Relaxed point defects in ZnAlON (Pca21)

Each is one defect in a periodic cell, named by the atoms that it adds and removes. Nearby atoms may have rearranged, and its site needn't be the most stable one. Unless it was free, the lattice is the bulk crystal's, which may come from another functional.

One Zn vacancy (Al16N16O16Zn15, charge -1, atomic moments summing to 0.7 μB), loosely relaxed in r2SCAN+rVV10:
63
Lattice="-5.4662 -6.2967 5.0872 5.4662 -6.2967 5.0872 -5.4662 6.2967 5.0872" pbc="T T T"
O 0.359 -2.283 2.043
Al -0.473 -0.736 2.536
N -0.502 -0.667 4.4
N -3.25 0.685 4.4
O -2.959 -2.269 4.53
O -0.361 -4.022 4.581
Al -5.021 -5.532 5.064
Al 0.47 -5.546 5.081
Zn -2.379 -4 5.065
Zn 3.187 -4.044 5.073
Zn 0.391 -2.27 5.072
Al -2.248 -0.759 5.071
Al -4.951 0.761 5.107
Zn -2.287 2.259 5.082
Zn -5.048 4.024 5.087
N -2.215 -6.996 6.946
N 3.263 -6.992 6.938
N -4.933 -5.621 6.936
N 0.535 -5.598 6.949
N -2.191 -0.683 6.941
N -4.936 0.683 6.956
O 0.366 -8.574 7.093
O -2.365 -4.035 7.128
O 3.083 -4.025 7.129
O 0.366 -2.274 7.119
O -2.375 2.273 7.118
O -5.108 -2.27 7.312
Al -0.462 -7.054 7.546
Zn -5.86 -4.004 7.535
Zn -3.194 -2.263 7.537
Zn -3.149 -8.577 7.629
Al -3.21 -5.561 7.617
Al 2.272 -5.565 7.619
Zn -0.422 -4.022 7.617
Al -5.93 -0.757 7.645
Al -0.468 -0.735 7.625
Al -3.195 0.733 7.628
Zn -5.895 2.261 7.637
Zn 2.302 -8.564 7.679
N -0.624 -6.832 9.418
N -3.24 -5.611 9.49
N -6.016 -0.66 9.518
N -0.523 -0.716 9.489
N -8.742 0.683 9.491
N -3.272 0.678 9.491
O -0.423 -10.376 9.644
O -3.11 -8.588 9.67
O -5.825 -4.03 9.659
O -0.353 -4.031 9.667
O -8.559 -2.284 9.674
O -3.084 -2.28 9.653
Zn -5.046 -2.27 10.096
Al -2.312 -7.07 10.203
Al -4.988 -5.542 10.169
Zn -2.319 -4.014 10.165
Al -2.26 -0.751 10.159
Al -7.742 -0.733 10.166
N -2.202 -6.995 12.047
N -4.93 -5.605 12.03
O -2.368 -4.033 12.198
Zn -3.146 -8.576 12.719
Al -3.206 -5.557 12.717
Zn -5.854 -4.014 12.782

One Al vacancy (Al15N16O16Zn16, charge -2, atomic moments summing to 0.7 μB), loosely relaxed in r2SCAN+rVV10:
63
Lattice="-5.4662 -6.2967 5.0872 5.4662 -6.2967 5.0872 -5.4662 6.2967 5.0872" pbc="T T T"
O 0.369 -2.288 2.055
Al -0.46 -0.725 2.498
N -0.543 -0.7 4.386
N -3.269 0.691 4.396
O -0.383 -4.028 4.584
O -3.096 -2.268 4.569
Zn 0.407 -2.271 5.047
Al 0.456 -5.554 5.092
Zn 3.18 -4.058 5.059
Zn -2.403 -4.021 5.128
Zn -5.057 -2.25 5.089
Al -2.265 -0.737 5.059
Al -4.99 0.753 5.095
Zn -2.293 2.245 5.092
Zn -5.03 4.118 5.098
N 3.252 -6.986 6.944
N -2.226 -0.681 6.905
N -2.186 -6.991 6.98
N 0.525 -5.598 6.957
N -4.942 0.697 6.964
O 0.358 -8.576 7.135
N -4.89 -5.611 7.13
O 3.079 -4.016 7.126
O 0.392 -2.282 7.055
O -5.084 -2.247 7.144
O -2.378 2.266 7.118
O -2.343 -4.004 7.156
Zn -5.859 -4.036 7.466
Zn -3.135 -8.576 7.642
Zn 2.305 -8.565 7.612
Al -0.457 -7.04 7.645
Al 2.265 -5.553 7.618
Al -0.483 -0.763 7.615
Al -5.936 -0.736 7.642
Al -3.2 0.737 7.629
Zn -5.899 2.271 7.638
Al -3.181 -5.549 7.655
Zn -0.386 -3.994 7.66
Zn -3.126 -2.244 7.673
N -0.652 -0.904 9.381
N -8.534 0.678 9.429
N -0.523 -6.946 9.501
N -3.216 -5.586 9.532
N -6.007 -0.694 9.508
N -3.292 0.683 9.494
O -0.483 -10.11 9.647
O -5.848 -4.027 9.641
O -3.117 -8.549 9.669
O -0.336 -4.021 9.688
O -8.543 -2.3 9.682
O -3.185 -2.276 9.702
Al -4.992 -5.552 10.108
Al -2.251 -7.037 10.176
Zn -2.287 -3.982 10.16
Zn -5.106 -2.302 10.194
Al -7.736 -0.772 10.214
Al -2.249 -0.748 10.153
N -2.194 -7 12.04
N -4.954 -5.621 11.991
O -2.379 -4.02 12.203
Zn -3.153 -8.567 12.722
Al -3.237 -5.567 12.678
Zn -5.836 -4.108 12.863

One interstitial O atom (Al16N16O17Zn16, charge -1, atomic moments summing to 0.9 μB), loosely relaxed in r2SCAN+rVV10:
65
Lattice="-5.4662 -6.2967 5.0872 5.4662 -6.2967 5.0872 -5.4662 6.2967 5.0872" pbc="T T T"
O 0.347 -2.314 2.056
Al -0.486 -0.79 2.562
O -2.973 -2.222 4.382
N -0.508 -0.699 4.415
N -3.254 0.688 4.41
O -0.375 -3.995 4.615
Zn -5.053 -2.315 4.832
Al 0.458 -5.523 5.127
Al -4.979 -5.372 5.119
Zn -2.365 -3.986 5.132
Zn 3.09 -4.044 5.06
Zn 0.404 -2.264 5.128
Al -2.238 -0.737 5.063
Al -4.979 0.719 5.1
Zn -2.323 2.278 5.058
Zn -5.064 4.081 5.098
O -4.256 -3.614 5.943
N 3.281 -6.975 6.931
N -2.211 -0.738 6.94
N -2.223 -7.027 6.98
N -4.925 -5.704 7.001
N 0.568 -5.608 6.979
N -4.96 0.66 6.96
O 0.353 -8.576 7.056
O 3.134 -4.031 7.118
O -2.441 2.242 7.084
O 0.392 -2.267 7.163
O -2.203 -4.103 7.253
Zn 2.312 -8.577 7.482
Zn -3.184 -2.365 7.52
Zn -3.167 -8.601 7.644
Al -0.465 -7.046 7.58
Al 2.296 -5.566 7.633
Zn -5.799 -4.036 7.583
Al -3.227 0.693 7.621
Al -3.173 -5.577 7.658
Zn -0.319 -4.029 7.699
O -5.155 -2.235 7.736
Al -5.983 -0.688 7.735
Al -0.47 -0.735 7.653
Zn -5.9 2.244 7.654
O -0.57 -10.367 9.43
N -0.518 -7.002 9.473
N -3.24 -5.619 9.518
N -0.503 -0.627 9.514
N -8.736 0.699 9.473
N -3.306 0.667 9.484
N -6.067 -0.581 9.594
O -3.116 -8.566 9.687
O -5.842 -4.063 9.705
O -0.314 -4.02 9.726
O -8.568 -2.263 9.676
O -3.046 -2.276 9.692
Zn -5.053 -2.242 9.977
Zn -2.292 -4.025 10.136
Al -2.249 -7.051 10.181
Al -4.978 -5.575 10.163
Al -7.778 -0.714 10.208
Al -2.243 -0.726 10.154
N -2.197 -6.993 12.042
N -4.931 -5.637 12.014
O -2.364 -4.05 12.185
Zn -5.926 -4.048 12.557
Zn -3.116 -8.575 12.726
Al -3.215 -5.564 12.705

One interstitial N atom (Al16N17O16Zn16, charge +3), loosely relaxed in r2SCAN+rVV10:
65
Lattice="-5.4662 -6.2967 5.0872 5.4662 -6.2967 5.0872 -5.4662 6.2967 5.0872" pbc="T T T"
O 0.372 -2.278 2.044
Al -0.73 -1.137 2.755
N -3.253 0.68 4.388
N -0.523 -0.727 4.499
O -0.343 -4.034 4.558
O -3.087 -2.282 4.573
Al 0.488 -5.571 5.071
Zn -2.278 -4.015 5.076
Zn 3.166 -4.039 5.062
Zn -5.051 -2.272 5.069
Zn 0.476 -2.338 5.109
Al -2.312 -0.738 5.127
Al -4.988 0.733 5.065
Zn -2.415 2.257 5.146
Zn -5.029 4.019 5.08
N -4.643 -5.462 6.671
N -2.191 -7.005 6.927
N 3.228 -7.034 6.948
N 0.529 -5.626 6.933
N -4.91 0.679 6.924
N -2.226 -0.695 6.963
O 0.37 -8.581 7.104
O -2.31 -3.989 7.122
O 3.035 -4.005 7.108
O -5.094 -2.294 7.116
O 0.365 -2.286 7.105
O -2.413 2.285 7.136
N -5.593 -5.476 7.315
Zn 2.245 -8.64 7.643
Al -0.429 -7.06 7.614
Al 2.242 -5.563 7.621
Zn -0.32 -4.027 7.635
Zn -3.152 -2.27 7.645
Al -0.514 -0.808 7.59
Al -5.898 -0.719 7.606
Al -3.208 0.735 7.648
Zn -5.841 2.21 7.624
Zn -3.144 -8.556 7.655
Al -2.807 -5.532 7.772
Zn -6.265 -3.525 7.982
N -8.628 0.702 9.426
N -0.526 -6.988 9.467
N -3.267 -5.613 9.524
N -5.967 -0.719 9.471
N -0.52 -0.725 9.474
N -3.242 0.68 9.506
O -0.356 -10.301 9.607
O -3.08 -8.582 9.663
O -0.343 -4.021 9.656
O -8.548 -2.274 9.657
O -3.07 -2.289 9.664
O -5.84 -4.03 9.796
Al -7.694 -0.748 10.138
Al -2.234 -7.077 10.175
Al -4.988 -5.569 10.246
Zn -2.272 -4.006 10.177
Zn -4.982 -2.235 10.19
Al -2.251 -0.75 10.152
N -2.163 -7.02 12.019
N -4.922 -5.612 12.161
O -2.32 -4.005 12.183
Al -3.094 -5.557 12.647
Zn -5.963 -3.973 12.59
Zn -3.208 -8.511 12.713
Al -4.961 -5.529 14.572

One interstitial N atom (Al16N17O16Zn16, charge -3), relaxed in r2SCAN+rVV10:
65
Lattice="-5.4662 -6.2967 5.0872 5.4662 -6.2967 5.0872 -5.4662 6.2967 5.0872" pbc="T T T"
O 0.341 -2.346 2.099
Al -0.555 -0.864 2.607
O -3.075 -2.152 4.319
N -3.238 0.688 4.429
N -0.56 -0.748 4.46
O -0.372 -4.019 4.59
Zn -2.355 -3.995 4.932
Al 0.46 -5.544 5.116
Zn 3.132 -4.03 5.1
Zn 0.423 -2.282 5.13
Al -2.28 -0.767 5.087
Al -4.96 0.683 5.136
Zn -2.329 2.27 5.104
Zn -5.044 4.132 5.131
Al -4.867 -5.35 5.241
Zn -4.924 -2.406 5.261
N -3.737 -3.908 6.241
N 3.233 -7.017 6.935
N -2.24 -6.887 6.958
N 0.571 -5.629 6.973
N -2.233 -0.729 6.968
N -4.951 0.645 6.996
O 0.246 -8.565 7.056
N -5.053 -5.821 7.059
O 3.065 -4.037 7.142
O -2.449 2.278 7.14
O 0.436 -2.222 7.161
O -5.379 -2.232 7.308
Zn 2.207 -8.587 7.464
Zn -3.121 -2.461 7.452
Zn -3.169 -8.484 7.622
Al -0.507 -7.015 7.646
Al 2.292 -5.595 7.648
Al -3.25 -5.312 7.566
Zn -5.807 -4.093 7.584
Zn -5.933 2.227 7.58
Al -6.036 -0.687 7.683
Al -0.485 -0.721 7.67
Al -3.229 0.705 7.653
Zn -0.139 -4.007 7.778
O -1.973 -4.031 7.991
N -8.755 0.6 9.35
N -0.496 -7.037 9.523
N -3.332 -5.661 9.509
N -6.038 -0.626 9.542
N -0.516 -0.615 9.525
N -3.287 0.701 9.51
O -0.472 -10.316 9.606
O -3.108 -8.581 9.663
O -5.863 -4.04 9.674
O -8.533 -2.268 9.704
O -3.146 -2.223 9.716
O -0.149 -3.998 9.871
Zn -2.264 -4.032 9.987
Al -2.268 -7.03 10.137
Al -5.032 -5.584 10.145
Zn -5.079 -2.258 10.058
Al -7.76 -0.69 10.184
Al -2.256 -0.726 10.164
N -2.247 -6.954 11.991
N -5.019 -5.587 12.005
O -2.4 -4.034 12.133
Al -3.274 -5.558 12.625
Zn -3.068 -8.545 12.749
Zn -5.94 -4.023 12.716

One interstitial N atom (Al16N17O16Zn16, charge -2, atomic moments summing to 0.8 μB), relaxed in r2SCAN+rVV10:
65
Lattice="-5.4662 -6.2967 5.0872 5.4662 -6.2967 5.0872 -5.4662 6.2967 5.0872" pbc="T T T"
O 0.355 -2.296 2.086
Al -0.516 -0.805 2.594
O -3.048 -2.234 4.418
N -0.548 -0.726 4.443
N -3.242 0.667 4.432
O -0.385 -4.017 4.605
Zn -2.364 -4.066 4.889
Al 0.46 -5.545 5.12
Zn 3.116 -4.033 5.093
Zn 0.418 -2.275 5.122
Al -2.266 -0.774 5.095
Al -4.965 0.689 5.139
Zn -2.333 2.257 5.105
Zn -5.043 4.113 5.118
Al -4.917 -5.398 5.155
Zn -4.996 -2.384 5.236
N -3.823 -3.942 6.217
N 3.258 -7.004 6.951
N -2.229 -6.904 6.96
N -5.015 -5.711 7.027
N 0.574 -5.629 6.977
N -2.242 -0.749 6.971
N -4.952 0.67 6.999
O 0.287 -8.564 7.083
O 3.07 -4.031 7.145
O -2.441 2.271 7.135
O 0.43 -2.225 7.156
O -5.324 -2.202 7.307
Zn 2.247 -8.58 7.511
Zn -3.188 -2.439 7.495
Zn -3.155 -8.506 7.627
Al -0.49 -7.021 7.647
Al -3.191 -5.358 7.598
Zn -5.863 -4.037 7.618
Zn -5.92 2.262 7.578
Al 2.292 -5.589 7.653
Al -6.027 -0.668 7.691
Al -0.49 -0.732 7.662
Al -3.228 0.703 7.654
Zn -0.15 -4.007 7.761
O -2.003 -4.004 7.91
N -8.756 0.578 9.35
N -0.496 -7.037 9.523
N -3.315 -5.655 9.513
N -6.035 -0.633 9.548
N -0.521 -0.627 9.523
N -3.289 0.691 9.512
O -0.486 -10.32 9.588
O -3.112 -8.581 9.664
O -5.858 -4.032 9.677
O -8.539 -2.284 9.703
O -3.141 -2.232 9.725
O -0.183 -4.005 9.847
Zn -2.259 -4.023 9.977
Al -2.264 -7.038 10.144
Zn -5.074 -2.253 10.098
Al -5.021 -5.572 10.154
Al -7.755 -0.718 10.185
Al -2.26 -0.73 10.173
N -2.235 -6.964 11.995
N -5.013 -5.594 12.009
O -2.395 -4.029 12.155
Al -3.263 -5.563 12.617
Zn -3.085 -8.538 12.748
Zn -5.936 -4.02 12.696

One interstitial Al atom (Al17N16O16Zn16, charge +3), loosely relaxed in r2SCAN+rVV10:
65
Lattice="-5.4662 -6.2967 5.0872 5.4662 -6.2967 5.0872 -5.4662 6.2967 5.0872" pbc="T T T"
O 0.38 -2.21 2.023
Al -0.467 -0.702 2.553
N -0.568 -0.707 4.415
N -3.293 0.621 4.411
O -0.24 -4.002 4.498
Zn -2.091 -4.13 4.771
O -3.244 -2.448 4.873
Al -4.997 -5.701 5.01
Al 0.525 -5.555 5.04
Zn 3.184 -4.018 5.131
Zn 0.465 -2.246 5.063
Al -2.305 -0.801 5.126
Al -5.014 0.746 5.082
Zn -2.418 2.228 5.11
Zn -5.026 3.989 5.083
Al -4.225 -3.599 6.152
N -2.258 -6.977 6.91
N 0.504 -5.553 6.9
N -4.934 -5.443 6.921
N -4.916 0.653 6.941
N 3.269 -6.954 6.985
N -2.187 -0.678 6.974
O -2.626 -3.963 7.052
O 3.048 -4.031 7.148
O 0.35 -2.279 7.095
O -2.374 2.289 7.141
O 0.353 -8.54 7.236
O -5.022 -2.404 7.223
Zn 2.376 -8.593 7.413
Al -0.544 -6.92 7.531
Zn -5.782 2.288 7.538
Zn -3.14 -8.562 7.644
Al 2.212 -5.562 7.643
Zn -0.407 -3.991 7.612
Al -5.9 -0.794 7.604
Al -0.462 -0.76 7.624
Al -3.19 0.748 7.637
Al -3.212 -5.603 7.681
Zn -6.098 -4.079 7.879
Zn -3.005 -2.131 7.902
Zn 0.336 -8.429 9.396
N -0.626 -6.847 9.401
N -3.307 -5.62 9.521
N -0.547 -0.76 9.487
N -5.968 -0.698 9.485
N -8.719 0.67 9.498
N -3.196 0.702 9.502
O -0.388 -4.014 9.645
O -3.05 -8.594 9.668
O -8.559 -2.302 9.654
O -5.874 -4.038 9.821
O -3.095 -2.291 9.838
O -0.122 -10.257 9.903
Al -7.714 -0.779 10.144
Al -2.283 -7.044 10.185
Al -5.023 -5.598 10.219
Zn -2.303 -4.089 10.199
Zn -5.073 -2.274 10.169
Al -2.243 -0.717 10.218
N -2.174 -7.024 12.04
N -4.917 -5.627 12.082
O -2.332 -4.045 12.273
Zn -5.917 -4.058 12.529
Zn -3.175 -8.564 12.71
Al -3.176 -5.6 12.707

O in place of one Zn atom (Al16N16O17Zn15, charge +2), loosely relaxed in r2SCAN+rVV10:
64
Lattice="-5.4662 -6.2967 5.0872 5.4662 -6.2967 5.0872 -5.4662 6.2967 5.0872" pbc="T T T"
O 0.365 -2.281 2.02
Al -0.469 -0.738 2.514
N -0.508 -0.679 4.378
N -3.255 0.685 4.403
O -2.973 -2.26 4.491
O -0.389 -3.999 4.561
Al -5.02 -5.529 5.068
Al 0.521 -5.441 5.061
Zn -2.377 -3.992 5.087
Zn 3.176 -4.044 5.091
Zn 0.344 -2.271 5.093
O -5.226 -1.966 5.103
Al -2.231 -0.752 5.065
Zn -2.268 2.29 5.077
Zn -5.079 4.048 5.082
Al -4.84 0.944 5.221
Al -0.445 -7.087 6.816
N 3.264 -6.98 6.934
N -4.923 -5.606 6.933
N 0.546 -5.566 6.934
N -2.186 -0.689 6.922
O 0.392 -8.614 7.006
N -2.247 -7.021 6.959
N -4.959 0.686 7.027
O -2.362 -4.039 7.121
O 3.093 -4.028 7.123
O 0.368 -2.284 7.12
O -2.385 2.267 7.091
Zn -5.872 -4.026 7.549
O -5.102 -2.249 7.508
Zn -3.164 -8.603 7.642
Zn 2.294 -8.548 7.623
Al -3.198 -5.56 7.624
Al 2.269 -5.565 7.613
Zn -0.437 -4.031 7.627
Zn -3.132 -2.27 7.554
Al -0.464 -0.741 7.619
Al -3.154 0.723 7.633
Zn -5.928 2.319 7.645
Al -5.94 -0.724 7.806
N -3.224 -5.617 9.501
N -0.523 -0.686 9.48
N -8.75 0.713 9.485
N -3.253 0.69 9.477
O -0.456 -10.382 9.575
O -5.848 -4.068 9.634
O -3.024 -2.286 9.631
O -3.118 -8.59 9.689
O -0.364 -4.057 9.677
O -8.589 -2.295 9.653
N -6.015 -0.665 9.735
Zn -4.951 -2.377 9.934
N -0.325 -7.249 9.962
Al -5 -5.557 10.155
Zn -2.32 -4.018 10.186
Al -7.857 -0.737 10.164
Al -2.25 -0.745 10.159
Al -2.502 -7.072 10.304
N -4.921 -5.618 12.012
N -2.177 -6.991 12.106
O -2.371 -4.014 12.197
Zn -3.17 -8.613 12.727
Al -3.222 -5.505 12.726
Zn -5.869 -4.017 12.7

O in place of one Zn atom (Al16N16O17Zn15, charge -4), loosely relaxed in r2SCAN+rVV10:
64
Lattice="-5.4662 -6.2967 5.0872 5.4662 -6.2967 5.0872 -5.4662 6.2967 5.0872" pbc="T T T"
O 0.323 -2.309 2.079
Al -0.565 -0.812 2.585
O -2.925 -2.217 4.279
N -0.565 -0.701 4.434
N -3.263 0.689 4.39
O -0.373 -3.996 4.541
Zn -2.413 -3.999 4.753
Zn 3.15 -3.996 5.046
Al -2.304 -0.779 5.034
Al 0.45 -5.517 5.062
Zn 0.394 -2.259 5.082
Al -4.999 0.677 5.08
Zn -2.356 2.267 5.088
Zn -5.058 4.136 5.109
Al -4.93 -5.355 5.171
O -3.639 -4.059 6.206
N 3.221 -6.976 6.92
N -2.274 -6.871 6.896
N 0.55 -5.585 6.912
N -2.249 -0.728 6.921
N -4.952 0.645 6.949
O 0.227 -8.525 7.006
N -5.071 -5.757 7.013
O 3.042 -4.01 7.111
O 0.404 -2.216 7.124
O -2.451 2.292 7.116
Zn -3.215 -2.434 7.315
Zn 2.173 -8.558 7.462
Zn -5.866 -4.051 7.507
O -5.194 -2.276 7.53
Zn -5.933 2.233 7.534
Zn -3.17 -8.472 7.593
Al -0.534 -6.974 7.605
Al 2.26 -5.567 7.613
Al -3.256 -5.325 7.552
Al -5.988 -0.736 7.625
Al -0.509 -0.715 7.637
Al -3.233 0.714 7.611
Zn -0.212 -4.008 7.752
O -2.058 -3.949 7.952
N -8.798 0.599 9.309
N -0.61 -6.847 9.405
N -3.379 -5.629 9.492
N -6.067 -0.579 9.494
N -0.535 -0.631 9.495
N -3.293 0.715 9.468
O -0.484 -10.349 9.609
O -3.136 -8.555 9.625
O -5.914 -4.028 9.661
O -8.55 -2.26 9.669
O -0.168 -3.968 9.839
O -3.154 -2.208 9.775
Zn -2.29 -4.008 9.959
Zn -5.1 -2.238 9.96
Al -2.273 -6.998 10.085
Al -5.068 -5.543 10.137
Al -7.776 -0.676 10.133
Al -2.273 -0.71 10.15
N -2.223 -6.984 11.959
N -5.031 -5.572 11.994
O -2.408 -4.04 12.11
Al -3.271 -5.573 12.578
Zn -3.114 -8.534 12.714
Zn -5.899 -3.967 12.766

O in place of one Zn atom (Al16N16O17Zn15, charge +1, atomic moments summing to 0.8 μB), loosely relaxed in r2SCAN+rVV10:
64
Lattice="-5.4662 -6.2967 5.0872 5.4662 -6.2967 5.0872 -5.4662 6.2967 5.0872" pbc="T T T"
O 0.368 -2.279 2.027
Al -0.467 -0.734 2.521
N -0.501 -0.672 4.382
N -3.253 0.683 4.408
O -2.932 -2.275 4.499
O -0.374 -4.004 4.569
Al -5.024 -5.538 5.059
Al 0.534 -5.445 5.062
Zn -2.381 -4.002 5.077
Zn 3.195 -4.045 5.087
Zn 0.348 -2.265 5.088
O -5.333 -1.842 5.087
Al -2.232 -0.761 5.062
Zn -2.266 2.267 5.081
Zn -5.068 4.027 5.085
Al -4.857 0.895 5.21
Al -0.442 -7.088 6.815
N 3.267 -6.983 6.934
N -4.921 -5.612 6.929
N 0.552 -5.569 6.938
N -2.185 -0.685 6.926
O 0.393 -8.612 7.004
N -2.246 -7.02 6.96
N -4.95 0.696 7.034
O -2.361 -4.043 7.125
O 3.093 -4.027 7.127
O 0.366 -2.289 7.121
O -2.38 2.271 7.1
Zn -5.87 -4.024 7.533
Zn -3.138 -2.27 7.536
O -5.106 -2.245 7.505
Zn 2.301 -8.551 7.65
Al -3.202 -5.561 7.626
Al 2.277 -5.569 7.624
Zn -0.435 -4.034 7.629
Al -0.462 -0.743 7.62
Al -3.159 0.729 7.635
Zn -5.922 2.315 7.648
Zn -3.159 -8.604 7.652
Al -5.939 -0.716 7.789
N -3.229 -5.616 9.5
N -0.514 -0.715 9.482
N -8.749 0.7 9.483
N -3.244 0.68 9.481
O -0.447 -10.411 9.583
O -5.839 -4.063 9.63
O -3.021 -2.289 9.625
O -3.119 -8.593 9.698
O -0.358 -4.067 9.679
O -8.576 -2.302 9.659
N -6.008 -0.663 9.731
N -0.463 -7.119 9.923
Zn -4.948 -2.375 9.93
Al -4.998 -5.555 10.157
Zn -2.318 -4.021 10.184
Al -2.24 -0.75 10.162
Al -7.849 -0.742 10.162
Al -2.475 -7.07 10.292
N -4.924 -5.62 12.011
N -2.184 -6.989 12.111
O -2.37 -4.024 12.194
Zn -3.169 -8.609 12.726
Al -3.225 -5.518 12.724
Zn -5.862 -4.02 12.723

O in place of one Zn atom (Al16N16O17Zn15, charge -1, atomic moments summing to 0.8 μB), loosely relaxed in r2SCAN+rVV10:
64
Lattice="-5.4662 -6.2967 5.0872 5.4662 -6.2967 5.0872 -5.4662 6.2967 5.0872" pbc="T T T"
O 0.356 -2.288 2.035
Al -0.471 -0.745 2.539
N -0.5 -0.671 4.4
N -3.224 0.693 4.385
O -2.875 -2.31 4.493
O -0.362 -4.034 4.604
Al -5.02 -5.553 5.06
Al 0.479 -5.557 5.066
Zn -2.378 -4.037 5.069
Zn 3.193 -4.045 5.066
Zn 0.341 -2.282 5.09
Al -2.247 -0.776 5.056
Zn -2.28 2.262 5.092
Zn -5.058 3.987 5.084
O -5.288 -1.123 5.211
Al -4.871 0.739 5.166
N -2.221 -7.008 6.947
N 3.272 -6.995 6.942
N -4.933 -5.634 6.93
N 0.553 -5.607 6.938
N -2.189 -0.686 6.93
O 0.387 -8.584 7.042
N -4.916 0.734 7.01
O -2.348 -4.054 7.132
O 3.094 -4.024 7.117
O 0.364 -2.293 7.137
O -2.355 2.269 7.127
Al -0.446 -7.07 7.453
Zn -3.158 -8.595 7.623
Al -3.215 -5.566 7.614
Al 2.287 -5.565 7.61
Zn -0.412 -4.05 7.629
Zn -5.864 -4.036 7.551
O -5.054 -2.321 7.564
Zn -3.136 -2.278 7.555
Al -5.905 -0.772 7.594
Al -0.466 -0.747 7.627
Zn 2.305 -8.577 7.657
Al -3.171 0.735 7.652
Zn -5.905 2.278 7.675
N -0.742 -7.033 9.352
N -3.281 -5.607 9.482
N -0.516 -0.741 9.49
N -6.032 -0.641 9.501
N -8.747 0.662 9.486
N -3.253 0.66 9.505
O -0.42 -10.397 9.637
O -3.174 -8.62 9.667
O -0.333 -4.115 9.682
O -5.846 -4.047 9.681
O -8.566 -2.295 9.673
O -3.034 -2.308 9.671
Zn -5.027 -2.276 9.965
Al -2.431 -7.086 10.192
Al -5.01 -5.543 10.179
Zn -2.308 -4.052 10.177
Al -2.246 -0.769 10.17
Al -7.744 -0.745 10.161
N -2.199 -7.006 12.022
N -4.925 -5.621 12.038
O -2.361 -4.052 12.197
Zn -3.141 -8.583 12.724
Al -3.199 -5.57 12.717
Zn -5.828 -4.004 12.773

O in place of one Al atom (Al15N16O17Zn16, charge +1), loosely relaxed in r2SCAN+rVV10:
64
Lattice="-5.4662 -6.2967 5.0872 5.4662 -6.2967 5.0872 -5.4662 6.2967 5.0872" pbc="T T T"
O 0.349 -2.312 2.044
Al -0.501 -0.815 2.569
N -0.543 -0.689 4.422
N -3.269 0.677 4.419
O -0.448 -4.037 4.605
O -3.101 -2.276 4.597
O -5.066 -5.863 5.004
Al 0.448 -5.551 5.087
Zn -2.44 -4.062 5.083
Zn 3.137 -4.005 5.08
Zn 0.366 -2.296 5.1
Zn -5.066 -2.214 5.082
Al -2.275 -0.744 5.107
Al -5.005 0.749 5.084
Zn -2.272 2.233 5.067
Zn -4.977 3.93 5.142
N 0.528 -5.6 6.949
N -2.196 -7.035 6.957
N 3.264 -6.989 6.964
N -4.925 -5.689 7
N -2.18 -0.687 7.001
N -4.941 0.687 6.952
O 0.387 -8.556 7.069
O -2.381 -4.032 7.104
O 3.094 -4.031 7.133
O -5.089 -2.265 7.136
O -2.383 2.267 7.088
O 0.351 -2.256 7.178
Zn -5.871 -4.037 7.49
Zn 2.297 -8.57 7.638
Al -0.455 -7.046 7.624
Al -3.146 -5.585 7.603
Al 2.254 -5.552 7.642
Zn -0.424 -4.033 7.621
Zn -3.146 -2.276 7.622
Al -5.95 -0.739 7.615
Al -0.431 -0.694 7.562
Al -3.211 0.755 7.629
Zn -3.14 -8.603 7.667
Zn -5.906 2.233 7.655
N -0.554 -6.938 9.481
N -3.281 -5.589 9.468
N -6.02 -0.687 9.486
N -8.749 0.574 9.495
N -3.272 0.703 9.497
O -0.539 -10.041 9.585
O -5.807 -4.01 9.579
N -0.319 -0.608 9.605
O -3.181 -8.547 9.685
O -0.379 -4.005 9.669
O -8.565 -2.324 9.655
O -2.998 -2.234 9.665
Al -5.008 -5.533 10.14
Zn -5.024 -2.272 10.134
Al -2.282 -7.041 10.151
Zn -2.327 -4.028 10.18
Al -7.718 -0.843 10.206
Al -2.283 -0.677 10.219
N -2.221 -6.984 12.024
N -4.957 -5.557 12.012
O -2.391 -4.037 12.245
Zn -3.135 -8.579 12.696
Al -3.245 -5.571 12.673
Zn -5.886 -3.998 12.777

O in place of one Al atom (Al15N16O17Zn16, charge +2, atomic moments summing to 0.7 μB), loosely relaxed in r2SCAN+rVV10:
64
Lattice="-5.4662 -6.2967 5.0872 5.4662 -6.2967 5.0872 -5.4662 6.2967 5.0872" pbc="T T T"
O 0.336 -2.292 2.016
Al -0.502 -0.801 2.593
N -0.538 -0.705 4.446
N -3.269 0.666 4.415
O -0.475 -4.057 4.598
O -3.104 -2.288 4.589
O -4.875 -5.864 4.864
Al 0.444 -5.551 5.096
Zn -2.451 -4.074 5.086
Zn 3.135 -4.009 5.078
Zn 0.37 -2.319 5.079
Zn -5.029 -2.223 5.111
Al -2.272 -0.753 5.11
Al -5 0.747 5.086
Zn -2.28 2.219 5.085
Zn -4.984 3.933 5.117
N 3.283 -6.981 6.949
N -4.948 0.69 6.95
N -2.217 -7.01 6.953
N 0.531 -5.608 6.958
N -2.195 -0.694 6.998
O 0.384 -8.562 7.083
O -2.382 -4.035 7.091
O 3.095 -4.031 7.115
O -5.091 -2.251 7.136
O 0.361 -2.286 7.131
O -2.382 2.276 7.107
N -4.929 -5.615 7.247
Al -0.428 -0.729 7.491
Zn -3.167 -8.589 7.647
Zn 2.309 -8.554 7.624
Al -0.463 -7.05 7.607
Al 2.266 -5.556 7.635
Zn -5.902 -3.988 7.579
Zn -0.425 -4.035 7.608
Zn -3.142 -2.281 7.637
Al -5.952 -0.73 7.627
Al -3.216 0.751 7.623
Zn -5.903 2.242 7.648
Al -3.132 -5.56 7.669
N -0.554 -6.982 9.481
N -3.239 -5.581 9.526
N -6.045 -0.669 9.493
N -0.269 -0.58 9.47
N -8.996 0.529 9.477
N -3.272 0.708 9.496
O -0.506 -10.049 9.574
O -5.814 -3.984 9.641
O -3.158 -8.566 9.668
O -0.379 -4.013 9.66
O -8.572 -2.332 9.655
O -2.977 -2.219 9.673
Al -5.005 -5.527 10.118
Zn -5.009 -2.242 10.144
Al -2.286 -7.056 10.176
Zn -2.314 -4.002 10.21
Al -7.733 -0.863 10.208
Al -2.235 -0.654 10.201
N -2.222 -7.008 12.042
N -4.973 -5.556 11.992
O -2.402 -4.048 12.297
Al -3.257 -5.591 12.603
Zn -3.15 -8.6 12.695
Zn -5.891 -3.999 12.734
